Relaxed structures: amorphous SiO2/HfO2 with an oxide layer of 50% Tm and 50% W

Each slab has the added oxide between SiO2 below and HfO2 above. Learned potentials melted, quenched and relaxed it. DFT then relaxed only its middle, for up to 12 steps.

A slab (Hf24O114Si24Tm4W4), relaxed in r2SCAN:
170
Lattice="10.5 0 0 0 10.5 0 0 0 30" pbc="T T F"
O 3.967 4.629 5.273
O 3.258 1.998 5.508
O 1.226 3.705 5.565
O 4.621 7.228 5.606
Si 2.859 3.557 5.868
O 6.643 5.344 5.936
Si 5.016 5.669 6.02
O 9.648 1.973 6.337
O 9.304 4.615 6.316
O 6.356 9.007 6.271
O 3.869 9.921 6.325
O 8.404 7.239 6.374
Si 10.417 3.417 6.547
Si 4.815 8.59 6.54
O 8.76 9.915 6.498
Si 8.084 5.656 6.701
Si 3.644 0.997 6.755
Si 7.81 8.662 6.903
Si 8.967 0.831 7.285
O 5.014 1.647 7.344
O 2.965 3.715 7.48
O 4.716 5.544 7.598
O 7.546 1.38 7.844
O 2.458 1.23 7.897
O 0.539 3.223 8.066
O 4.599 8.04 8.07
O 8.011 5.58 8.33
O 2.336 6.853 8.254
Si 2.073 2.758 8.432
Si 6.07 1.26 8.491
Si 3.93 6.607 8.496
O 7.625 8.585 8.536
O 9.85 0.458 8.58
O 5.637 10.237 8.859
O 10.43 6.488 9.054
O 0.984 8.976 9.145
Si 1.214 7.417 9.263
Si 9.097 5.764 9.602
Si 6.512 9.105 9.665
Si 0.311 10.294 9.692
O 6.135 2.148 9.871
O 2.561 2.931 9.936
O 3.833 5.988 10.003
O 1.513 0.645 10.28
O 9.837 4.612 10.537
O 5.536 8.102 10.464
O 8.162 6.429 10.752
O 1.672 7.32 10.795
O 7.311 9.845 10.884
O 9.891 9.911 10.973
Si 1.986 1.939 11.109
Si 2.785 6.258 11.245
Si 6.889 2.431 11.273
O 8.344 1.648 11.428
O 0.589 2.649 11.547
O 7.368 3.947 11.475
Si 8.56 0.036 11.586
O 1.855 4.979 11.639
Si 0.4 4.238 11.704
O 5.821 5.912 11.811
Si 7.357 5.529 11.855
Si 5.25 7.421 11.944
O 2.956 1.675 12.305
O 3.686 7.062 12.32
O 6.109 1.922 12.586
O 5.939 8.27 13.078
O 8.851 10.452 13.22
O 10.379 4.325 13.287
O 7.933 5.813 13.319
O 1.438 9.915 13.608
Si 5.598 1.575 14.105
Tm 8.868 2.342 14.063
O 10.155 7.843 14.146
O 4.762 0.186 14.199
O 2.609 4.628 14.204
W 10.308 9.533 14.156
Tm 2.711 1.128 14.297
O 0.552 2.071 14.268
O 4.491 2.678 14.544
W 1.113 3.898 14.803
Si 7.4 5.47 14.826
O 6.936 1.474 15.035
O 7.632 3.864 14.974
O 5.78 5.815 14.979
Tm 5.562 8.81 15.017
Hf 4.349 4.522 15.544
O 10.192 10.168 15.809
O 8.243 6.256 15.92
O 2.036 2.778 16.022
O 3.654 8.413 15.99
O 7.473 8.96 15.99
O 0.459 4.864 16.097
O 9.357 2.365 16.195
O 2.277 0.197 16.383
Hf 7.398 2.523 16.865
O 5.495 3.602 16.862
O 3.173 5.325 16.883
O 5.229 10.197 16.939
Hf 0.499 1.363 16.983
W 3.579 9.69 17.267
O 8.125 0.594 17.505
W 7.952 9.302 17.684
Hf 8.6 6.025 17.863
O 7.643 4.289 17.993
Hf 1.724 4.676 18.106
O 9.463 8.43 18.057
O 7.045 7.565 18.189
O 0.73 2.882 18.413
O 0.036 5.881 18.369
O 0.187 0.442 18.65
O 3.4 0.557 18.715
O 6.442 2.13 18.707
O 3.507 8.444 18.715
O 3.594 3.586 18.84
Hf 5.574 4.049 18.903
O 7.116 9.735 19.435
O 2.108 5.778 19.759
O 5.348 5.901 19.767
O 8.434 6.191 19.913
Tm 10.472 7.207 20.146
Hf 0.279 1.723 20.175
Hf 7.072 7.641 20.247
Hf 6.901 1.121 20.33
Hf 3.476 2.156 20.26
Hf 3.637 6.815 20.302
Hf 3.414 9.797 20.36
O 8.777 1.982 20.496
O 4.958 0.56 20.727
O 1.965 0.59 20.751
O 1.753 3.102 20.82
O 5.306 3.129 20.76
O 2 8.272 20.805
O 5.08 8.337 20.831
O 8.815 8.459 20.88
O 0.022 1.822 22.43
O 3.527 1.822 22.434
O 7.024 1.824 22.433
O 0.025 7.071 22.43
O 3.526 7.072 22.433
O 7.02 7.073 22.434
O 0.026 4.347 22.625
O 3.528 4.349 22.625
O 7.021 4.35 22.627
O 0.025 9.599 22.625
O 3.527 9.599 22.626
O 7.023 9.601 22.624
Hf 1.777 3.233 22.913
Hf 5.274 3.232 22.917
Hf 8.774 3.234 22.914
Hf 1.775 8.485 22.911
Hf 5.275 8.482 22.915
Hf 8.774 8.485 22.914
Hf 0.026 0.572 24.014
Hf 3.527 0.568 24.017
Hf 7.026 0.57 24.017
Hf 0.026 5.819 24.013
Hf 3.527 5.819 24.016
Hf 7.024 5.818 24.018
O 1.771 1.865 24.387
O 5.279 1.863 24.393
O 8.777 1.863 24.389
O 1.778 4.671 24.44
O 5.273 4.669 24.448
O 8.774 4.669 24.44
O 1.772 7.113 24.383
O 5.275 7.112 24.391
O 8.777 7.11 24.384
O 1.778 9.923 24.438
O 5.276 9.92 24.444
O 8.774 9.921 24.44

A slab (Hf24O114Si24Tm4W4), relaxed in r2SCAN:
170
Lattice="10.5 0 0 0 10.5 0 0 0 30" pbc="T T F"
O 2.502 4.258 5.149
O 5.231 5.897 5.371
O 10.445 3.09 5.567
Si 3.899 4.96 5.798
O 7.493 2.953 5.993
O 7.966 6.501 6.028
O 4.702 3.563 6.126
Si 1.437 3.488 6.162
Si 9.06 3.06 6.508
Si 6.396 6.218 6.515
O 0.376 6.528 6.541
O 2.119 2.193 6.826
O 3.147 6.063 6.771
Si 6.14 3.351 6.875
Si 9.309 6.097 6.911
O 9.16 4.525 7.152
O 5.918 7.503 7.371
O 9.197 1.808 7.541
O 1.319 4.409 7.522
O 6.425 4.864 7.452
Si 1.668 5.991 7.461
O 5.834 2.175 7.945
O 5.696 10.062 8.109
O 3.481 0.656 8.191
Si 2.323 1.757 8.379
O 9.209 6.753 8.359
Si 6.169 8.598 8.53
Si 5.029 0.92 8.609
O 7.749 8.847 8.722
O 0.892 1.212 8.9
O 1.892 6.64 8.941
Si 9.854 1.72 9.024
O 3.024 2.942 9.291
O 10.085 3.298 9.445
Si 8.867 7.937 9.456
O 5.454 4.063 9.954
O 5.615 8.11 10.009
O 10.044 8.8 10.029
O 9.034 0.95 10.139
O 4.979 1.439 10.21
O 8.059 4.827 10.191
Si 4.312 2.982 10.255
Si 9.599 4.358 10.531
Si 1.565 6.328 10.487
O 0.068 5.669 10.642
Si 6.653 4.562 10.942
O 1.856 7.843 10.904
O 8.016 7.727 10.965
O 2.549 5.293 11.281
Si 6.418 7.524 11.324
O 6.123 5.955 11.555
Tm 9.316 10.012 11.607
O 3.88 3.121 11.813
O 9.51 3.567 11.934
O 3.456 9.954 11.883
Si 2.309 8.856 12.027
O 6.875 3.4 12.072
O 0.905 9.68 12.402
Si 2.907 4.327 12.543
Tm 4.557 1.021 12.691
O 6.048 8.245 12.726
Si 8.3 2.918 12.784
O 8.32 1.35 13.025
O 1.626 3.469 13.061
O 2.617 7.781 13.196
O 3.635 4.95 13.8
O 5.978 0.018 13.934
O 0.729 1.197 13.942
O 9.54 9.679 14.037
Si 0.581 10.101 13.995
O 3.305 1.735 14.137
Si 1.825 2.331 14.238
O 8.402 3.834 14.163
Si 5.768 8.931 14.205
Si 2.779 8.184 14.738
O 4.33 8.618 14.884
O 1.697 9.409 14.933
Tm 8.024 0.291 15.203
O 10.372 5.896 15.208
O 6.877 8.581 15.325
W 8.908 4.941 15.531
O 1.546 3.07 15.689
O 2.367 6.938 15.658
Tm 3.084 4.701 15.837
O 9.7 1.555 15.943
O 7.118 2.193 16.029
O 7.564 6 15.955
O 4.738 3.553 16.628
O 9.353 3.973 16.916
O 9.485 7.522 16.919
W 0.744 7.017 17.043
O 8.293 9.86 17.138
O 5.112 0.75 17.23
W 0.214 2.232 17.233
Hf 7.527 7.94 17.165
W 5.917 2.329 17.294
O 1.651 5.332 17.27
O 1.385 0.931 17.436
O 1.497 8.522 17.485
O 6.594 6.602 18.532
O 9.613 1.595 18.564
O 0.643 3.462 18.709
O 6.434 3.592 18.671
O 0.342 6.576 18.791
O 6.852 1.215 18.874
O 3.528 6.302 18.997
O 3.597 9.042 19.011
O 6.885 9.044 18.963
O 3.43 0.999 19.114
Hf 1.856 10.167 19.14
O 3.52 3.827 19.192
O 10.369 9.423 19.233
Hf 8.562 10.375 19.238
Hf 1.853 5.111 19.381
Hf 5.219 5.216 19.36
Hf 5.142 10.442 19.394
O 1.408 1.286 20.446
Hf 6.975 2.597 20.548
Hf 10.275 2.572 20.505
O 8.742 6.707 20.46
Hf 7.018 7.666 20.538
Hf 3.264 2.381 20.554
Hf 3.485 7.718 20.559
Hf 10.387 7.788 20.552
O 8.636 1.283 20.758
O 5.185 1.432 20.782
O 1.696 6.595 20.805
O 5.272 6.601 20.836
O 8.667 3.809 20.928
O 1.815 9.12 20.933
O 1.616 3.829 21.014
O 5.41 4.005 21.005
O 5.207 9.162 20.999
O 8.567 9.155 20.98
O 3.439 2.736 22.645
O 6.941 2.738 22.644
O 10.442 2.736 22.645
O 3.441 7.986 22.648
O 6.944 7.987 22.647
O 10.443 7.986 22.647
O 3.445 0.012 22.841
O 6.946 0.013 22.838
O 10.446 0.012 22.841
O 3.446 5.262 22.841
O 6.947 5.265 22.839
O 10.448 5.263 22.842
Hf 1.696 4.148 23.131
Hf 5.196 4.149 23.129
Hf 8.696 4.15 23.129
Hf 1.695 9.398 23.133
Hf 5.195 9.4 23.13
Hf 8.695 9.399 23.131
Hf 3.446 1.485 24.23
Hf 6.947 1.486 24.228
Hf 10.446 1.485 24.229
Hf 3.448 6.733 24.232
Hf 6.948 6.734 24.231
Hf 10.448 6.734 24.232
O 1.692 2.778 24.604
O 5.193 2.779 24.6
O 8.693 2.779 24.601
O 1.693 8.028 24.607
O 5.194 8.029 24.603
O 8.696 8.029 24.605
O 1.697 0.337 24.655
O 5.198 0.338 24.654
O 8.696 0.337 24.655
O 1.699 5.586 24.656
O 5.199 5.587 24.655
O 8.697 5.588 24.655

A slab (Hf24O114Si24Tm4W4), relaxed in r2SCAN:
170
Lattice="10.5 0 0 0 10.5 0 0 0 30" pbc="T T F"
O 4.016 4.548 5.429
O 1.372 5.433 5.548
O 9.2 5.596 5.501
O 5.059 8.904 5.51
O 6.581 5.103 5.635
O 3.246 7.139 5.608
O 7.426 7.683 5.674
O 7.062 10.428 5.747
O 5.934 2.507 5.793
O 8.515 2.015 5.896
O 2.529 9.743 5.887
Si 2.9 5.617 6.016
O 0.161 3.307 6.069
Si 5.436 4.038 6.1
Si 7.759 6.128 6.083
O 0.315 0.647 6.199
Si 0.003 4.905 6.222
Si 3.629 8.592 6.18
Si 6.535 8.962 6.176
Si 7.073 1.446 6.326
Si 9.963 1.967 6.599
Si 1.467 10.311 6.972
O 2.956 5.472 7.642
O 5.168 4.098 7.716
O 7.894 6.068 7.694
O 0.84 8.974 7.69
O 10.377 5.223 7.821
O 3.792 8.636 7.816
O 6.391 8.9 7.815
O 7.075 1.338 7.945
O 2.117 0.875 8.046
O 9.82 1.981 8.219
O 5.305 6.587 8.175
Si 4.356 5.309 8.44
O 4.625 1.343 8.524
Si 5.158 8.145 8.557
Si 9.157 5.873 8.674
O 9.623 7.396 9.117
Si 10.432 8.816 9.085
Si 3.211 1.064 9.208
Si 6.098 1.604 9.193
O 9.493 10.151 9.342
Si 9.671 1.282 9.637
O 6.356 3.03 9.946
O 8.65 4.841 9.897
O 4.157 5.274 10.02
O 3.026 2.39 10.136
O 4.909 8.223 10.142
O 6.162 0.445 10.335
O 0.965 8.786 10.333
O 3.322 10.31 10.254
O 8.584 2.188 10.37
O 0.544 1.411 10.517
Si 7.74 3.653 10.726
Si 4.026 9.147 11.125
O 6.525 5.018 11.353
Si 4.938 5.226 11.433
Si 3.426 2.521 11.685
Si 5.838 0.59 11.921
Si 1.232 8.919 11.912
Si 0.788 1.419 12.118
O 4.084 3.95 12.07
O 2.849 8.481 12.061
O 4.519 1.489 12.201
O 8.016 3.667 12.315
O 5.141 9.598 12.267
O 2.035 2.425 12.531
O 1.224 10.418 12.503
O 7.097 1.2 12.616
O 4.617 6.266 12.598
O 0.132 8.086 12.726
O 9.952 1.896 12.837
O 1.266 5.846 13.111
Tm 7.444 5.705 13.483
W 8.323 2.341 13.716
Tm 2.998 4.961 13.706
Si 0.256 6.85 13.815
O 9.379 6.097 14.21
Tm 4.4 8.161 14.209
O 8.685 0.492 14.375
O 6.416 7.249 14.565
O 9.267 3.34 14.867
O 6.919 2.177 14.964
O 3.419 6.535 15.007
O 5.678 10.272 15.029
O 7.045 4.673 15.169
O 0.696 7.597 15.221
O 2.776 9.239 15.343
O 4.042 4.046 15.352
W 7.392 0.081 15.601
O 0.269 10.363 15.724
O 1.201 4.904 16.01
O 7.801 8.921 15.983
Hf 5.726 3.571 16.241
W 1.126 9.047 16.349
Hf 9.783 4.841 16.415
W 6.511 7.116 16.447
O 5.126 8.269 16.445
Hf 3.009 5.482 16.708
Tm 4.128 10.251 16.713
O 8.333 6.376 16.785
O 4.956 1.746 16.899
O 5.502 5.713 16.994
O 7.861 0.946 17.132
O 10.423 8.486 17.66
O 2.17 9.984 17.737
O 2.965 7.137 17.808
O 9.65 3.408 17.898
O 3.499 3.99 17.946
O 6.508 3.424 18.243
O 10.355 5.816 18.218
O 6.979 7.909 18.189
O 5.231 10.149 18.502
Hf 8.977 7.333 18.593
Hf 8.818 1.706 18.826
Hf 5.317 1.658 18.866
O 10.452 0.722 19.208
O 3.294 1.413 19.382
Hf 1.772 0.056 19.6
O 7.13 0.819 19.636
O 8.297 5.673 19.716
Hf 3.189 7.13 19.748
Hf 3.093 3.867 19.84
Hf 10.221 4.49 19.755
O 4.73 5.623 19.848
Hf 6.558 9.293 19.798
Hf 6.482 4.706 19.866
O 1.898 5.553 19.9
O 8.399 8.449 20.209
O 1.789 8.59 20.198
O 1.235 3.122 20.26
O 8.607 3.128 20.277
O 5.056 3.115 20.353
O 4.903 8.287 20.359
O 3.185 4.449 21.961
O 6.687 4.45 21.961
O 10.185 4.449 21.96
O 3.184 9.701 21.973
O 6.687 9.7 21.971
O 10.183 9.7 21.976
O 3.185 1.92 22.16
O 6.683 1.921 22.161
O 10.184 1.922 22.162
O 3.185 7.175 22.165
O 6.684 7.174 22.164
O 10.185 7.174 22.166
Hf 1.435 3.035 22.442
Hf 4.934 3.034 22.444
Hf 8.433 3.036 22.443
Hf 1.435 8.288 22.457
Hf 4.935 8.287 22.455
Hf 8.434 8.288 22.456
Hf 3.184 5.696 23.547
Hf 6.684 5.697 23.547
Hf 10.184 5.695 23.547
Hf 6.684 0.449 23.554
Hf 3.184 0.451 23.555
Hf 10.183 0.453 23.556
O 1.434 4.401 23.917
O 4.936 4.4 23.918
O 8.437 4.402 23.917
O 1.435 9.655 23.932
O 4.939 9.653 23.929
O 8.432 9.654 23.932
O 1.434 1.597 23.972
O 4.933 1.595 23.975
O 8.432 1.597 23.973
O 1.434 6.841 23.976
O 4.933 6.841 23.977
O 8.432 6.841 23.976

A slab (Hf24O114Si24Tm4W4), relaxed in r2SCAN:
170
Lattice="10.5 0 0 0 10.5 0 0 0 30" pbc="T T F"
O 6.726 3.791 5.234
O 4.233 2.712 5.304
O 1.91 1.123 5.694
O 9.252 4.657 5.73
Si 5.255 3.833 5.919
O 4.84 5.424 5.898
O 0.233 6.815 6.047
O 0.331 9.541 6.069
Si 3.357 1.663 6.22
Si 7.985 3.82 6.262
O 4.16 0.255 6.448
O 8.543 8.26 6.523
O 8.288 2.269 6.581
Si 10.364 5.351 6.686
Si 10.164 8.204 6.682
Si 1.011 0.326 6.795
O 1.026 4.237 6.829
O 6.202 9.382 6.922
O 4.175 7.852 7.054
Si 4.406 6.244 7.264
Si 4.647 9.438 7.301
O 10.489 1.35 7.5
O 2.946 2.609 7.501
O 5.408 3.419 7.516
Si 7.622 9.087 7.576
O 7.623 4.59 7.652
O 3.037 5.492 7.654
Si 8.918 1.454 7.819
Si 2.288 4.052 7.83
O 8.337 10.475 7.912
O 1.908 10.267 8.019
O 9.9 5.67 8.218
O 10.433 8.205 8.296
Si 6.268 4.406 8.505
O 5.475 5.844 8.472
O 4.267 9.809 8.842
O 7.386 8.302 8.961
O 8.599 2.178 9.216
Si 10.288 6.881 9.224
Si 2.816 10.299 9.339
O 1.985 3.995 9.429
O 3.156 1.16 10.056
O 6.518 4.152 10.068
O 0.982 6.472 10.246
O 9.227 7.411 10.384
Si 8.06 8.55 10.407
O 2.25 9.176 10.367
Si 8.026 1.214 10.503
O 8.512 10.118 10.556
O 6.444 1.302 10.656
Si 2.516 3.797 10.924
O 4.204 3.736 10.988
Si 5.614 4.588 11.356
O 5.287 6.158 11.441
Tm 4.559 1.508 11.489
O 7.035 8.176 11.599
O 1.891 2.573 11.713
O 8.803 1.863 11.783
Si 1.252 6.357 11.839
O 4.458 8.63 11.759
Si 2.862 8.909 11.84
O 2.162 5.019 11.979
Si 5.636 7.585 12.151
O 2.09 7.602 12.426
O 6.331 4.059 12.693
O 2.584 10.147 12.813
O 0.012 6.126 12.877
Si 9.369 2.045 13.242
O 5.261 0.603 13.44
O 3.876 2.832 13.448
O 0.211 1.24 13.623
Tm 1.685 2.849 13.742
O 5.736 7.372 13.746
O 9.472 3.555 13.764
Si 9.846 6.92 14.131
O 10.173 8.465 14.054
O 8.16 1.501 14.326
Tm 7.41 4.053 14.436
O 8.342 6.328 14.43
Tm 1.22 9.921 14.409
W 4.501 1.63 14.643
O 7.394 9.28 14.88
O 2.673 1.348 15.098
O 5.768 2.678 15.359
Hf 6.77 7.353 15.438
O 2.795 8.7 15.433
W 8.289 0.141 15.56
O 0.149 6.43 15.61
O 1.349 3.985 15.669
O 9.966 10.357 15.929
O 6.325 5.34 16.001
O 4.808 0.106 16.063
O 5.113 7.855 16.646
W 0.388 5.011 16.687
W 3.908 9.218 16.701
O 9.331 4.177 16.857
O 7.998 7.808 17.006
O 7.627 0.673 17.113
Si 6.121 4.858 17.524
O 2.428 10.047 17.595
O 6.807 3.438 17.883
O 1.575 5.191 18.114
O 4.685 5.086 18.323
O 7.039 5.815 18.536
O 4.483 9.463 18.687
O 1.882 2.288 18.793
O 4.354 2.31 18.818
O 9.608 2.302 18.782
O 9.61 5.817 18.81
O 9.815 9.207 18.784
Hf 8.324 7.636 18.899
Hf 8.602 0.44 18.969
Hf 8.432 4.031 19.018
Hf 3.189 0.622 19.094
Hf 3.044 3.928 19.066
O 7.284 9.451 19.296
O 7.295 1.509 19.951
O 1.604 7.475 20.044
Hf 0.47 2.276 20.295
Hf 5.707 2.446 20.338
Hf 5.675 5.814 20.291
Hf 0.507 5.866 20.311
Hf 5.588 9.063 20.314
O 1.726 0.312 20.399
O 6.897 7.383 20.433
Hf 0.543 9.109 20.351
O 1.651 4.134 20.512
O 6.901 4.148 20.478
O 4.59 0.514 20.754
O 9.714 0.522 20.756
O 9.633 3.969 20.75
O 4.289 4.122 20.75
O 4.418 7.433 20.765
O 9.645 7.51 20.81
O 0.305 2.271 22.428
O 5.555 2.273 22.427
O 0.303 5.761 22.43
O 5.554 5.763 22.43
O 0.301 9.262 22.426
O 5.551 9.267 22.424
O 3.028 2.264 22.628
O 8.276 2.265 22.622
O 3.026 5.761 22.629
O 8.276 5.764 22.625
O 3.023 9.259 22.622
O 8.274 9.265 22.616
Hf 4.137 0.511 22.91
Hf 9.389 0.515 22.908
Hf 4.142 4.013 22.916
Hf 9.392 4.014 22.912
Hf 4.137 7.511 22.912
Hf 9.388 7.514 22.909
Hf 1.553 2.261 24.015
Hf 6.803 2.263 24.012
Hf 1.552 5.759 24.017
Hf 6.803 5.764 24.015
Hf 1.551 9.257 24.013
Hf 6.802 9.264 24.008
O 0.255 0.515 24.382
O 2.696 0.506 24.435
O 5.506 0.517 24.381
O 7.948 0.511 24.433
O 0.258 4.014 24.39
O 2.701 4.009 24.441
O 5.509 4.017 24.391
O 7.951 4.012 24.435
O 0.255 7.511 24.385
O 2.696 7.511 24.44
O 5.507 7.518 24.383
O 7.948 7.517 24.434

A slab (Hf24O114Si24Tm4W4), relaxed in r2SCAN:
170
Lattice="10.5 0 0 0 10.5 0 0 0 31" pbc="T T F"
O 2.177 1.953 5.491
O 4.917 3.121 5.753
O 10.025 1.533 5.909
O 7.594 2.522 6.005
O 1.139 9.95 6.011
O 7.888 10.375 6.138
Si 1.027 1.058 6.269
Si 3.613 2.255 6.264
O 4.228 0.771 6.437
O 7.317 7.693 6.535
Si 8.544 1.323 6.553
Si 6.32 3.353 6.59
O 6.665 4.953 6.597
O 0.892 7.412 6.749
O 9.104 5.886 6.87
O 3.289 8.769 6.889
O 0.946 4.78 7.091
Si 1.653 8.799 7.058
Si 7.343 9.203 7.138
Si 7.544 6.204 7.177
Si 0.102 6.146 7.399
Si 4.272 9.977 7.407
O 5.803 9.532 7.529
O 3.107 3.1 7.564
O 1.308 1.248 7.874
O 6.145 2.661 8.068
Si 2.081 4.221 8.099
O 8.712 1.345 8.198
O 8.376 9.32 8.418
O 3.034 5.487 8.454
O 1.35 9.315 8.599
O 3.615 0.023 8.792
O 7.179 6.339 8.756
Si 2.012 0.276 8.986
O 10.498 6.438 8.979
Si 8.544 0.18 9.322
O 1.403 3.817 9.541
Si 6.34 2.333 9.641
O 5.159 5.201 9.594
Si 3.775 5.937 9.815
Si 6.691 5.296 9.93
O 7.157 0.935 9.951
O 7.142 3.726 10.075
O 4.846 2.259 10.322
O 3.577 7.423 10.302
O 2.279 1.002 10.41
O 9.627 0.093 10.523
Si 10.033 6.165 10.534
Si 1.714 4.456 10.997
O 9.189 7.452 10.995
Si 3.819 1.224 11.064
O 9.321 4.784 11.102
O 3.226 5.014 11.131
O 0.993 5.94 11.242
O 6.941 6.144 11.277
O 4.78 10.441 11.28
O 6.828 8.773 11.479
Si 7.767 7.499 11.8
O 9.032 2.221 11.916
Si 9.735 0.771 12.025
O 1.313 3.473 12.158
Si 8.752 3.765 12.311
Tm 2.671 7.224 12.293
O 0.747 0.966 12.541
O 3.32 1.815 12.509
W 5.169 9.091 12.532
O 7.283 4.012 12.839
O 5.025 7.25 12.751
O 3.395 9.131 12.912
Si 1.788 2.14 12.96
O 9.039 10.26 13.119
O 0.876 7.859 13.285
O 7.882 7.171 13.36
Tm 6.39 5.73 13.636
O 9.659 4.019 13.73
O 5.874 9.754 13.996
O 3.012 6.171 14.197
O 1.692 2.5 14.524
Si 9.315 10.003 14.695
Si 0.513 7.626 14.783
O 0.084 6.074 15.128
O 0.098 0.326 15.183
O 9.733 8.508 15.31
O 7.885 5.175 15.435
W 9.521 4.637 15.461
O 5.26 6.02 15.503
O 8.134 10.386 15.704
W 3.426 6.917 15.758
O 1.775 7.828 15.845
O 5.146 1.482 15.851
Hf 0.878 1.741 16.167
O 9.601 2.841 16.185
O 4.473 8.341 16.201
Tm 6.122 9.962 16.154
O 2.528 0.359 16.299
O 7.191 8.128 16.831
W 3.727 1.498 16.907
O 2.659 2.907 17.067
O 3.309 5.835 17.185
Hf 6.081 6.639 17.235
O 10.057 4.858 17.364
Tm 8.792 9.218 17.627
O 7.278 5.377 18.02
O 0.164 1.433 18.192
O 7.048 10.426 18.172
O 4.281 0.702 18.406
Hf 9.342 3.019 18.421
O 7.426 2.649 18.756
O 5.111 7.139 18.941
O 9.375 7.514 18.968
Hf 3.369 5.489 19.24
Hf 0.157 5.828 19.154
O 1.879 7.121 19.175
O 1.684 4.537 19.388
O 4.986 4.338 19.451
Hf 6.931 4.502 19.707
O 1.99 9.911 19.698
O 9.132 10.002 19.669
O 9.18 4.507 19.757
Hf 7.364 0.789 19.929
Hf 0.36 0.537 20.232
Hf 3.613 0.55 20.324
O 9.186 1.942 20.338
O 5.512 1.503 20.548
O 2.034 1.833 20.495
Hf 5.536 7.778 20.8
Hf 2.042 8.126 20.849
Hf 9.067 8.166 20.849
O 7.095 9.018 20.787
O 7.057 6.224 20.979
O 3.97 9.108 20.991
O 3.658 6.425 21.064
O 0.124 6.493 21.092
O 0.277 9.118 21.307
O 7.19 3.697 21.765
O 0.239 3.726 22.017
O 3.743 3.721 21.971
O 0.197 1.197 22.209
O 7.396 1.176 22.184
O 3.719 1.229 22.256
Hf 5.438 2.644 22.362
Hf 9.011 2.706 22.378
Hf 1.973 2.764 22.4
O 1.957 7.17 22.796
O 5.459 7.169 22.791
O 8.971 7.165 22.795
Hf 0.229 5.632 22.995
Hf 3.729 5.635 22.993
Hf 7.234 5.633 22.993
O 1.978 4.646 23.492
O 5.479 4.649 23.49
O 8.978 4.643 23.5
O 1.962 9.74 23.473
O 5.467 9.742 23.461
O 8.962 9.736 23.476
Hf 0.208 0.339 24.02
Hf 3.709 0.341 24.01
Hf 7.21 0.34 24.022
O 1.968 1.677 24.175
O 5.466 1.676 24.177
O 8.969 1.672 24.193
Hf 1.965 8.072 24.602
Hf 5.466 8.077 24.596
Hf 8.968 8.069 24.603
O 0.219 6.818 24.74
O 3.718 6.822 24.734
O 7.219 6.824 24.731
O 0.214 9.258 25.322
O 3.721 9.263 25.313
O 7.208 9.261 25.322
